Relaxed structures from a DFT study of gaseous RhOBr2; name: dibromooxorhodium

They can include metastable forms and fragments. An ion may have rearranged or come apart. Learned potentials proposed many of the starting structures.

The neutral form of RhOBr2 (2 Br, 1 O and 1 Rh atoms, doublet), relaxed in ωB97X-D3(BJ):
4
pbc="F F F"
Rh -0.147 -0.123 -0.136
O -1.154 -0.985 -1.073
Br -0.682 0.6 1.995
Br 1.983 0.508 -0.786

The cation of RhOBr2 (2 Br, 1 O and 1 Rh atoms, charge +1, triplet), relaxed in ωB97X-D3(BJ):
4
pbc="F F F"
Rh -0.096 -0.16 0
O -0.936 -1.549 0.007
Br -1.107 1.834 -0.237
Br 2.139 -0.125 0.23

The anion of RhOBr2 (2 Br, 1 O and 1 Rh atoms, charge -1, triplet), relaxed in ωB97X-D3(BJ):
4
pbc="F F F"
Rh 0.034 0.03 0.034
O -0.979 -0.862 -0.961
Br -1.179 0.44 2.129
Br 2.125 0.392 -1.202
